Relaxed structures from a DFT study of an O vacancy near the interface of monoclinic HfO2(001) on amorphous SiO2

They can include metastable forms and reference structures, such as a clean host or a free molecule. Learned potentials proposed many of the starting structures, and made any amorphous part.

A reaction's end (H2Hf50O177Si39), relaxed in r2SCAN under constraints:
268
Lattice="11.4649 0 0 0.1224 11.5557 0 0 0 26.6217" pbc="T T T"
O 0.52 4.102 0.048
O 10.477 1.858 0.098
O 2.867 8.665 0.076
O 7.931 8.867 0.12
O 3.439 11.344 0.088
O 1.163 6.749 0.204
O 6.13 4.188 0.301
O 2.76 2.32 0.502
O 9.637 5.314 0.544
O 0.574 9.33 0.499
O 7.439 0.291 0.598
O 5.455 7.054 0.731
Hf 5.67 11.432 0.683
Hf 3.547 6.808 0.935
Hf 9.985 9.041 0.979
Hf 0.763 2.259 1.219
Hf 7.738 4.52 1.24
Hf 9.106 0.813 1.395
Hf 4.707 3.216 1.382
Hf 2.393 10.121 1.539
Hf 0.119 5.606 1.585
O 3.601 4.932 1.747
Hf 6.811 8.018 1.684
O 1.177 0.34 1.766
O 8.296 2.717 1.808
O 5.857 9.769 1.903
O 10.62 7.381 2.006
O 5.454 1.47 2.356
O 10.109 10.717 2.389
O 0.897 3.797 2.541
O 7.732 6.193 2.466
O 3.276 8.381 2.553
O 10.798 1.772 2.739
O 8.601 8.692 2.738
O 6.282 4.046 2.825
O 1.659 6.295 2.821
O 3.836 10.988 2.785
O 3.524 2.879 3.219
O 10.315 5.145 3.241
O 1.219 9.76 3.243
O 8.11 0.577 3.27
O 5.854 7.601 3.481
Hf 0.2 0.03 3.647
Hf 7.133 2.322 3.688
Hf 2.606 4.647 3.694
Hf 9.488 6.999 3.724
Hf 4.822 9.382 3.753
Hf 3.959 1.085 4.026
Hf 1.756 7.967 4.109
Hf 8.648 10.332 4.099
Hf 10.846 3.382 4.158
Hf 6.312 5.721 4.176
O 1.921 0.819 4.404
O 8.843 3.056 4.517
O 4.312 5.405 4.478
O 6.639 10.026 4.493
O 11.216 7.586 4.569
O 5.848 1.351 5.027
O 10.523 10.593 5.03
O 1.298 3.668 5.098
O 8.213 5.959 5.123
O 3.622 8.286 5.151
O 11.136 1.501 5.34
O 6.596 3.824 5.393
O 2.048 6.112 5.413
O 8.95 8.419 5.404
O 4.362 10.756 5.364
O 3.58 2.092 5.894
O 1.342 9.044 5.863
O 8.255 11.351 5.915
O 10.49 4.409 5.969
O 5.945 6.658 6.038
Hf 1.577 1.778 6.283
Hf 6.267 10.984 6.322
Hf 8.475 4.085 6.363
Hf 3.91 6.381 6.364
Hf 10.852 8.655 6.354
Hf 9.877 0.453 6.698
Hf 5.303 2.798 6.703
Hf 3.071 9.686 6.737
Hf 0.766 5.103 6.796
Hf 7.692 7.371 6.807
O 2.127 11.481 7.027
O 8.958 2.264 7.154
O 4.379 4.59 7.152
O 11.289 6.89 7.238
O 6.747 9.169 7.178
O 6.197 1.109 7.645
O 10.818 10.325 7.622
O 1.644 3.39 7.711
O 3.993 7.977 7.739
O 8.571 5.684 7.782
O 0.08 1.32 7.949
O 7.014 3.659 8.011
O 2.445 5.973 8.049
O 4.803 10.569 7.954
O 9.321 8.223 8.095
O 1.818 9.28 8.402
O 8.743 0.072 8.52
O 4.253 2.496 8.517
O 11.149 4.734 8.629
O 6.626 7.031 8.672
Hf 1.051 11.14 8.85
Hf 7.887 1.893 8.92
Hf 5.588 8.775 8.947
Hf 3.321 4.288 8.992
Hf 10.243 6.544 9.098
Hf 4.684 0.69 9.249
Hf 0.169 2.926 9.373
Hf 9.314 9.867 9.375
Hf 7.11 5.217 9.456
Hf 2.541 7.687 9.467
O 2.681 0.301 9.622
H 3.696 9.328 9.598
O 9.644 2.427 9.877
O 5.119 4.88 9.901
O 0.534 7.144 9.923
O 7.226 9.553 9.954
O 11.192 10.183 10.156
O 6.558 0.831 10.253
O 2.032 3.221 10.299
O 8.984 5.358 10.412
O 7.338 3.281 10.547
O 4.649 7.663 10.543
H 4.733 10.639 10.546
O 0.476 1.022 10.554
O 2.865 5.649 10.653
O 9.674 7.88 10.788
O 4.31 1.686 11.045
O 2.037 8.807 11.17
O 9.008 10.998 11.169
O 11.27 3.89 11.263
Hf 2.337 1.232 11.507
Hf 9.234 3.613 11.587
O 6.777 6.088 11.587
Hf 4.754 5.908 11.674
Hf 6.147 2.157 11.805
Hf 0.092 8.185 11.754
Hf 3.808 9.458 11.794
Hf 7.27 10.374 11.844
Hf 10.813 11.552 11.841
Hf 1.581 4.609 12.04
O 3.051 11.146 12.312
O 5.049 3.819 12.533
Hf 8.469 6.929 12.467
O 1.465 6.824 12.596
O 7.792 8.757 12.655
O 11.048 9.829 12.684
O 9.685 1.656 12.827
O 2.558 2.892 12.836
O 7.262 0.662 12.934
O 7.639 3.065 13.046
O 3.966 7.795 13.036
O 5.489 10.481 13.03
O 9.405 4.901 13.12
O 0.739 0.642 13.162
O 3.34 5.416 13.298
O 10.525 7.029 13.258
Si 4.013 3.062 13.548
O 4.779 1.542 13.588
Si 2.729 6.896 13.609
Si 8.295 1.722 13.677
O 0.522 4.721 13.696
Si 10.64 5.522 13.996
Si 5.164 11.554 14.218
O 1.606 9.793 14.283
O 8.108 6.801 14.443
Si 0.852 11.263 14.475
O 10.797 11.007 15.042
O 3.858 3.448 15.065
O 2.282 7.369 15.098
O 3.944 10.975 15.062
O 8.214 1.68 15.299
O 6.154 0.209 15.367
O 8.974 9.074 15.548
O 10.439 5.323 15.593
Si 1.616 8.775 15.561
O 1.547 0.383 15.724
Si 8.262 7.618 15.805
O 11.534 8.64 15.993
Si 10.352 9.766 16.005
Si 6.886 1.356 16.23
Si 2.933 11.091 16.306
O 5.982 2.703 16.42
O 6.8 7.819 16.44
Si 4.592 3.554 16.485
O 4.772 5.135 16.748
O 2.468 9.574 16.702
O 9.089 6.894 17.029
Si 10.299 5.831 17.121
O 3.53 2.964 17.54
O 10.21 10.357 17.487
O 3.463 0.312 17.551
O 0.214 6.534 17.589
O 7.198 0.759 17.699
O 4.595 7.684 17.665
Si 6.102 8.3 17.795
Si 4.24 6.117 17.929
O 6.321 9.89 17.863
O 2.67 5.951 18.175
O 10.043 4.685 18.28
Si 3.092 1.665 18.377
O 1.514 1.655 18.695
Si 7.034 11.064 18.719
Si 1.25 6.352 18.808
Si 10.067 10.582 19.066
O 5.061 5.619 19.23
O 6.681 7.7 19.201
O 8.471 10.674 19.381
O 10.742 0.368 19.47
O 1.383 7.72 19.64
O 3.983 1.707 19.707
Si 10.746 4.38 19.742
O 0.688 5.186 19.777
Si 0.403 1.452 19.863
O 10.775 9.366 19.878
O 5.952 11.362 19.88
O 11.058 2.829 20.015
Si 6.185 6.423 20.058
O 7.439 5.467 20.349
Si 0.75 8.921 20.486
O 1.835 10.136 20.458
Si 4.836 0.773 20.701
O 9.835 4.849 20.999
O 1.205 1.004 21.22
O 5.863 1.71 21.513
O 5.474 6.814 21.472
Si 8.358 5.015 21.599
Si 2.215 11.238 21.602
O 3.822 11.54 21.584
O 5.228 4.191 21.976
O 0.543 8.491 22.04
O 7.758 3.597 22.176
Si 6.255 3.001 22.378
Si 5.033 5.695 22.556
O 8.307 6.19 22.739
O 1.722 10.605 23.034
O 3.537 5.832 23.087
Si 0.737 9.335 23.405
O 6.048 2.483 23.907
O 5.99 5.825 23.857
O 10.768 9.823 23.946
Si 7.376 6.603 24.021
O 10.109 0.713 24.323
O 7.094 8.167 24.276
O 11.228 2.997 24.409
O 1.685 4.712 24.352
Si 3.201 5.194 24.548
O 8.266 10.413 24.493
O 3.514 1.444 24.582
O 1.317 8.395 24.586
O 10.677 5.508 24.76
Si 9.794 10.775 24.797
Si 4.79 2.446 24.898
O 4.118 3.904 24.925
Si 0.313 4.375 25.061
Si 11.076 1.622 25.198
Si 7.259 9.425 25.303
O 8.113 6.028 25.354
O 1.11 1.073 25.659
O 3.44 6.245 25.694
O 5.927 10.212 25.723
Si 9.666 6.226 25.792
Si 2.741 1.109 25.972
O 10.12 7.738 26.006
Si 1.366 8.23 26.186
O 5.198 1.852 26.37
O 9.961 10.782 26.415

A reaction's end (H2Hf50O177Si39), relaxed in r2SCAN under constraints:
268
Lattice="11.4649 0 0 0.1224 11.5557 0 0 0 26.6217" pbc="T T T"
O 0.525 4.109 0.045
O 10.483 1.865 0.088
O 2.878 8.675 0.073
O 7.941 8.88 0.119
O 3.447 11.352 0.083
O 1.178 6.756 0.211
O 6.129 4.201 0.298
O 2.766 2.329 0.504
O 0.584 9.337 0.494
O 7.446 0.302 0.59
O 9.648 5.323 0.55
O 5.472 7.066 0.724
Hf 5.676 11.443 0.679
Hf 3.566 6.821 0.931
Hf 9.995 9.052 0.974
Hf 0.767 2.271 1.214
Hf 7.74 4.537 1.235
Hf 9.111 0.828 1.386
Hf 4.711 3.231 1.384
Hf 2.399 10.132 1.534
Hf 0.133 5.615 1.587
Hf 6.824 8.03 1.683
O 1.182 0.349 1.757
O 8.298 2.732 1.799
O 3.611 4.951 1.753
O 5.865 9.78 1.897
O 10.636 7.394 2.006
O 5.461 1.484 2.354
O 10.117 10.732 2.381
O 0.91 3.806 2.54
O 7.741 6.207 2.463
O 3.286 8.391 2.554
O 10.804 1.786 2.731
O 8.614 8.704 2.735
O 6.288 4.065 2.823
O 1.663 6.303 2.837
O 3.846 11.004 2.772
O 3.544 2.903 3.229
O 10.326 5.158 3.239
O 1.23 9.773 3.241
O 8.117 0.592 3.259
O 5.863 7.616 3.479
Hf 0.211 0.045 3.64
Hf 7.141 2.339 3.679
Hf 2.623 4.668 3.708
Hf 9.505 7.012 3.718
Hf 4.829 9.396 3.744
Hf 3.967 1.098 4.019
Hf 1.768 7.978 4.113
Hf 8.662 10.349 4.088
Hf 10.861 3.396 4.153
Hf 6.31 5.739 4.181
O 1.928 0.846 4.39
O 8.854 3.071 4.506
O 4.318 5.439 4.496
O 6.649 10.041 4.478
O 11.232 7.59 4.575
O 5.858 1.365 5.021
O 10.533 10.613 5.02
O 1.312 3.689 5.098
O 8.222 5.977 5.116
O 3.64 8.303 5.162
O 11.145 1.52 5.33
O 4.365 10.774 5.343
O 6.604 3.843 5.386
O 2.065 6.138 5.438
O 8.976 8.432 5.401
O 3.589 2.096 5.9
O 1.354 9.057 5.856
O 8.261 11.378 5.894
O 10.503 4.424 5.962
O 5.959 6.683 6.053
Hf 1.585 1.795 6.278
Hf 6.272 11.016 6.29
Hf 8.487 4.092 6.352
Hf 3.916 6.434 6.407
Hf 10.879 8.66 6.363
Hf 9.883 0.468 6.681
Hf 5.302 2.833 6.701
Hf 3.085 9.7 6.739
Hf 0.775 5.122 6.803
Hf 7.735 7.372 6.784
O 2.118 11.487 7.003
O 8.956 2.273 7.142
O 4.364 4.616 7.143
O 6.805 9.197 7.151
O 11.303 6.902 7.257
O 6.195 1.125 7.632
O 10.819 10.344 7.611
O 1.653 3.407 7.71
O 8.584 5.688 7.762
O 3.995 8.06 7.792
O 0.077 1.337 7.934
O 4.814 10.574 7.915
O 7.016 3.67 7.993
O 2.453 6.016 8.082
O 9.344 8.227 8.11
O 1.777 9.282 8.389
O 8.744 0.081 8.502
O 4.291 2.536 8.528
O 11.145 4.738 8.621
O 6.679 7.05 8.665
Hf 1.054 11.171 8.837
Hf 7.878 1.893 8.905
Hf 5.734 8.809 8.901
Hf 3.31 4.319 9.001
Hf 10.229 6.534 9.117
Hf 4.679 0.7 9.215
Hf 0.161 2.932 9.365
Hf 7.102 5.214 9.438
Hf 9.355 9.896 9.361
O 2.671 0.416 9.537
Hf 2.463 7.748 9.541
O 9.629 2.429 9.852
O 5.106 4.943 9.859
O 7.326 9.529 9.928
O 0.504 7.106 9.98
H 3.056 9.664 10.086
O 11.214 10.214 10.149
O 6.555 0.801 10.248
H 4.899 10.31 10.203
O 2.018 3.233 10.299
O 8.959 5.324 10.384
O 4.54 7.762 10.447
O 7.306 3.273 10.527
O 0.464 1.034 10.554
O 2.849 5.637 10.702
O 9.658 7.816 10.848
O 4.313 1.651 11.026
O 11.239 3.887 11.245
O 9.014 10.996 11.171
O 1.951 8.598 11.4
Hf 2.331 1.252 11.474
Hf 9.207 3.591 11.567
O 6.742 6.135 11.555
Hf 4.719 5.932 11.658
Hf 6.131 2.141 11.798
Hf 3.748 9.402 11.797
Hf 7.249 10.386 11.814
Hf 10.827 11.511 11.849
Hf 11.506 8.068 11.873
Hf 1.531 4.566 12.073
O 2.995 11.124 12.19
O 5.049 3.847 12.469
Hf 8.415 6.931 12.491
O 1.416 6.654 12.725
O 7.734 8.766 12.656
O 11.017 9.774 12.687
O 9.68 1.643 12.809
O 2.555 2.875 12.833
O 7.258 0.641 12.93
O 7.623 3.04 13.031
O 3.973 7.632 12.98
O 5.446 10.537 12.964
O 9.338 4.891 13.098
O 0.731 0.617 13.176
O 3.341 5.295 13.358
O 10.489 6.973 13.364
Si 4.003 3.152 13.53
O 4.796 1.603 13.553
Si 8.294 1.703 13.662
O 0.42 4.568 13.712
Si 2.739 6.786 13.651
Si 10.576 5.428 14.024
Si 5.035 0.055 14.171
O 1.622 9.78 14.281
O 8.05 6.782 14.46
Si 0.85 11.245 14.488
O 10.798 10.963 15.045
O 3.911 11.06 14.997
O 3.878 3.418 15.079
O 2.353 7.367 15.117
O 6.132 0.225 15.345
O 8.216 1.667 15.284
O 9.022 9.01 15.549
O 10.358 5.21 15.616
Si 1.673 8.773 15.568
O 1.518 0.365 15.752
Si 8.26 7.585 15.823
O 0.136 8.631 16.033
Si 10.383 9.722 16.018
Si 6.887 1.354 16.217
Si 2.951 11.12 16.287
O 6.004 2.711 16.434
Si 4.611 3.556 16.494
O 6.809 7.83 16.464
O 4.78 5.142 16.744
O 2.55 9.584 16.679
O 9.079 6.845 17.041
Si 10.271 5.76 17.132
O 3.487 0.342 17.528
O 10.213 10.318 17.494
O 3.551 2.986 17.563
O 0.212 6.446 17.553
O 7.204 0.747 17.68
O 4.597 7.681 17.681
Si 6.101 8.303 17.814
Si 4.248 6.111 17.936
O 6.307 9.894 17.877
O 2.676 5.944 18.182
O 10.019 4.644 18.318
Si 3.105 1.678 18.379
O 1.526 1.661 18.694
Si 7.038 11.068 18.716
Si 1.239 6.321 18.788
Si 10.07 10.575 19.067
O 5.078 5.611 19.231
O 6.687 7.704 19.216
O 10.755 0.361 19.447
O 8.474 10.679 19.378
O 1.338 7.705 19.599
O 3.984 1.703 19.717
Si 10.748 4.357 19.769
O 0.688 5.166 19.777
Si 0.415 1.438 19.86
O 10.764 9.37 19.904
O 5.969 11.377 19.884
O 11.068 2.809 20.047
Si 6.196 6.42 20.065
O 7.454 5.471 20.361
Si 0.743 8.901 20.481
O 1.845 10.103 20.451
Si 4.84 0.769 20.708
O 9.848 4.839 21.029
O 1.216 0.973 21.21
O 5.852 1.706 21.536
O 5.48 6.813 21.475
Si 8.365 5.012 21.614
Si 2.225 11.208 21.592
O 3.831 11.515 21.577
O 5.233 4.194 21.982
O 0.554 8.463 22.036
O 7.761 3.592 22.18
Si 6.256 3.002 22.387
Si 5.037 5.698 22.561
O 8.311 6.185 22.757
O 1.732 10.581 23.025
O 3.54 5.838 23.086
Si 0.743 9.316 23.398
O 6.058 2.498 23.921
O 5.99 5.83 23.865
O 10.775 9.815 23.935
Si 7.378 6.605 24.034
O 10.129 0.71 24.311
O 7.1 8.171 24.282
O 11.238 3.001 24.403
O 1.684 4.731 24.352
Si 3.202 5.204 24.548
O 8.277 10.418 24.485
O 3.523 1.452 24.581
O 1.321 8.384 24.585
O 10.672 5.509 24.76
Si 9.807 10.774 24.786
Si 4.794 2.458 24.903
O 4.114 3.912 24.925
Si 0.314 4.381 25.058
Si 11.086 1.626 25.191
Si 7.268 9.435 25.301
O 8.112 6.033 25.372
O 1.119 1.081 25.656
O 3.45 6.255 25.692
O 5.936 10.224 25.719
Si 9.671 6.231 25.797
Si 2.749 1.119 25.971
O 10.127 7.742 26.006
Si 1.378 8.233 26.187
O 5.201 1.863 26.374
O 9.973 10.787 26.404

A reaction's end (H2Hf50O177Si39), relaxed in r2SCAN:
268
Lattice="11.4649 0 0 0.1224 11.5557 0 0 0 26.6217" pbc="T T T"
O 10.49 1.863 0.099
O 0.528 4.109 0.053
O 2.876 8.673 0.087
O 7.936 8.869 0.119
O 3.451 11.35 0.099
O 1.174 6.757 0.211
O 6.137 4.196 0.301
O 2.77 2.325 0.508
O 9.64 5.322 0.542
O 0.583 9.335 0.511
O 7.452 0.291 0.604
O 5.46 7.054 0.744
Hf 5.681 11.438 0.682
Hf 3.551 6.814 0.943
Hf 9.992 9.046 0.981
Hf 0.773 2.265 1.223
Hf 7.745 4.527 1.242
Hf 9.119 0.818 1.398
Hf 4.715 3.223 1.385
Hf 0.127 5.614 1.59
Hf 2.403 10.125 1.553
Hf 6.816 8.028 1.687
O 1.186 0.344 1.773
O 8.302 2.722 1.804
O 3.605 4.936 1.752
O 5.854 9.774 1.903
O 10.625 7.386 2.008
O 5.461 1.474 2.355
O 10.121 10.722 2.394
O 0.905 3.803 2.545
O 7.739 6.2 2.468
O 3.285 8.383 2.568
O 10.805 1.778 2.739
O 8.607 8.701 2.734
O 6.288 4.053 2.824
O 1.664 6.302 2.833
O 3.841 10.991 2.803
O 3.537 2.888 3.227
O 10.321 5.15 3.241
O 8.126 0.585 3.274
O 1.234 9.766 3.266
O 5.871 7.614 3.493
Hf 0.208 0.036 3.653
Hf 7.143 2.328 3.683
Hf 2.616 4.655 3.703
Hf 9.489 7.005 3.724
Hf 4.831 9.388 3.765
Hf 3.97 1.092 4.031
Hf 1.767 7.968 4.129
Hf 8.658 10.336 4.101
Hf 10.853 3.387 4.158
Hf 6.315 5.728 4.179
O 1.929 0.828 4.405
O 8.85 3.065 4.514
O 4.317 5.421 4.485
O 6.647 10.05 4.484
O 11.222 7.592 4.571
O 5.858 1.365 5.024
O 10.536 10.593 5.039
O 1.304 3.674 5.101
O 8.218 5.965 5.126
O 3.639 8.29 5.169
O 11.143 1.505 5.336
O 6.604 3.836 5.385
O 2.06 6.117 5.427
O 8.946 8.424 5.395
O 4.376 10.761 5.385
O 3.588 2.094 5.898
O 1.357 9.02 5.906
O 8.267 11.345 5.923
O 10.496 4.411 5.97
O 5.949 6.646 6.05
Hf 1.585 1.778 6.282
Hf 6.281 10.98 6.33
Hf 8.481 4.093 6.362
Hf 3.921 6.4 6.388
Hf 10.85 8.646 6.354
Hf 9.892 0.453 6.7
Hf 5.318 2.815 6.686
Hf 0.772 5.099 6.796
Hf 7.686 7.381 6.816
Hf 3.089 9.688 6.758
O 2.13 11.48 7.025
O 8.957 2.264 7.145
O 4.37 4.592 7.15
O 11.303 6.882 7.239
O 6.708 9.155 7.152
O 6.198 1.121 7.638
O 10.85 10.318 7.63
O 1.651 3.389 7.712
O 8.572 5.684 7.783
O 4.001 8.005 7.785
O 0.085 1.322 7.94
O 7.013 3.658 8
O 4.82 10.58 7.997
O 2.448 5.976 8.064
O 9.347 8.217 8.062
O 8.783 0.084 8.513
O 4.256 2.504 8.498
O 1.902 9.31 8.468
O 11.151 4.725 8.629
O 6.635 7.039 8.693
Hf 7.89 1.879 8.904
Hf 1.058 11.142 8.857
Hf 3.3 4.281 8.995
Hf 5.614 8.812 9.011
Hf 10.238 6.53 9.089
Hf 4.654 0.737 9.222
Hf 0.159 2.913 9.374
Hf 9.364 9.857 9.357
Hf 7.09 5.217 9.452
Hf 2.532 7.655 9.49
O 2.683 0.335 9.594
O 7.362 9.533 9.788
H 3.823 9.557 9.848
O 9.634 2.432 9.862
O 5.102 4.848 9.89
O 0.544 7.117 9.917
O 6.525 0.767 10.249
O 11.244 10.145 10.183
O 2.022 3.185 10.302
O 8.966 5.351 10.411
O 0.455 0.998 10.547
O 7.32 3.242 10.534
O 4.558 7.59 10.474
O 2.838 5.598 10.67
H 5.408 10.039 10.738
O 9.691 7.87 10.764
O 4.308 1.658 11.039
O 8.991 10.961 11.146
O 2.08 8.738 11.194
O 11.251 3.866 11.263
Hf 2.315 1.201 11.507
Hf 9.216 3.601 11.584
O 6.748 6.055 11.561
Hf 4.73 5.863 11.675
Hf 0.114 8.169 11.749
Hf 7.138 10.394 11.691
Hf 6.139 2.14 11.805
Hf 3.9 9.377 11.804
Hf 10.786 11.502 11.838
Hf 1.558 4.567 12.056
O 3.098 11.09 12.181
Hf 8.441 6.953 12.411
O 5.035 3.796 12.529
O 7.613 8.72 12.465
O 1.455 6.785 12.622
O 11.028 9.791 12.701
O 9.676 1.619 12.816
O 2.543 2.854 12.844
O 7.239 0.631 12.901
O 7.629 3.03 13.041
O 4 7.676 13.012
O 0.771 0.604 13.127
O 9.363 4.887 13.116
O 5.471 10.468 13.059
O 10.502 7.009 13.216
O 3.307 5.342 13.319
O 4.768 1.528 13.584
Si 3.997 3.047 13.552
Si 2.729 6.838 13.618
Si 8.282 1.676 13.656
O 0.476 4.688 13.694
Si 10.602 5.513 13.976
Si 5.163 11.55 14.232
O 1.63 9.791 14.267
O 8.097 6.861 14.394
Si 0.869 11.257 14.46
O 10.813 11.013 15.027
O 3.86 3.416 15.075
O 2.312 7.37 15.095
O 3.935 10.976 15.068
O 8.216 1.647 15.28
O 6.142 0.214 15.383
Si 1.624 8.771 15.544
O 8.973 9.101 15.517
O 10.417 5.342 15.578
O 1.547 0.39 15.712
Si 8.253 7.648 15.772
O 11.533 8.629 15.944
Si 10.361 9.766 15.979
Si 6.895 1.358 16.229
Si 2.924 11.095 16.31
O 6.008 2.717 16.417
O 6.791 7.849 16.411
Si 4.609 3.554 16.485
O 4.772 5.141 16.729
O 2.449 9.578 16.701
O 9.073 6.919 16.999
Si 10.279 5.851 17.104
O 10.232 10.334 17.472
O 3.451 0.314 17.557
O 3.56 2.969 17.554
O 0.192 6.556 17.584
O 4.592 7.689 17.646
O 7.205 0.765 17.701
Si 6.098 8.306 17.778
Si 4.231 6.123 17.908
O 6.316 9.896 17.866
O 2.656 5.963 18.139
O 10.025 4.701 18.261
Si 3.1 1.673 18.382
O 1.521 1.686 18.691
Si 7.042 11.066 18.717
Si 1.241 6.354 18.79
Si 10.081 10.573 19.048
O 5.043 5.623 19.215
O 6.679 7.691 19.177
O 10.759 0.361 19.44
O 8.484 10.668 19.362
O 1.384 7.706 19.646
O 3.989 1.703 19.712
Si 10.735 4.38 19.716
O 0.685 5.172 19.744
Si 0.402 1.458 19.847
O 10.783 9.362 19.874
O 5.97 11.367 19.888
O 11.035 2.825 19.992
Si 6.175 6.42 20.04
O 7.426 5.461 20.334
Si 0.755 8.915 20.487
O 1.842 10.13 20.455
Si 4.843 0.771 20.706
O 9.831 4.856 20.977
O 1.203 1.003 21.204
O 5.862 1.71 21.524
O 5.469 6.815 21.456
Si 8.354 5.019 21.582
Si 2.215 11.239 21.594
O 3.824 11.537 21.582
O 5.229 4.195 21.975
O 0.549 8.492 22.043
O 7.761 3.602 22.168
Si 6.257 3.007 22.379
Si 5.036 5.702 22.55
O 8.309 6.199 22.719
O 1.72 10.613 23.028
O 3.544 5.84 23.09
Si 0.743 9.34 23.407
O 5.998 5.838 23.845
O 6.058 2.496 23.911
O 10.771 9.825 23.947
Si 7.387 6.613 24.007
O 10.124 0.717 24.325
O 7.106 8.177 24.267
O 11.246 3.001 24.413
O 1.695 4.724 24.359
O 8.274 10.424 24.496
O 3.526 1.449 24.588
Si 3.212 5.204 24.553
O 1.327 8.41 24.593
O 10.688 5.512 24.762
Si 9.803 10.78 24.799
Si 4.8 2.454 24.902
O 4.125 3.911 24.929
Si 0.324 4.381 25.065
Si 11.091 1.626 25.201
O 8.126 6.037 25.337
Si 7.267 9.431 25.301
O 1.122 1.075 25.665
O 3.453 6.254 25.699
O 5.935 10.218 25.72
Si 9.675 6.233 25.789
Si 2.754 1.113 25.979
O 10.13 7.744 26.008
Si 1.376 8.239 26.194
O 5.209 1.859 26.373
O 9.972 10.787 26.417
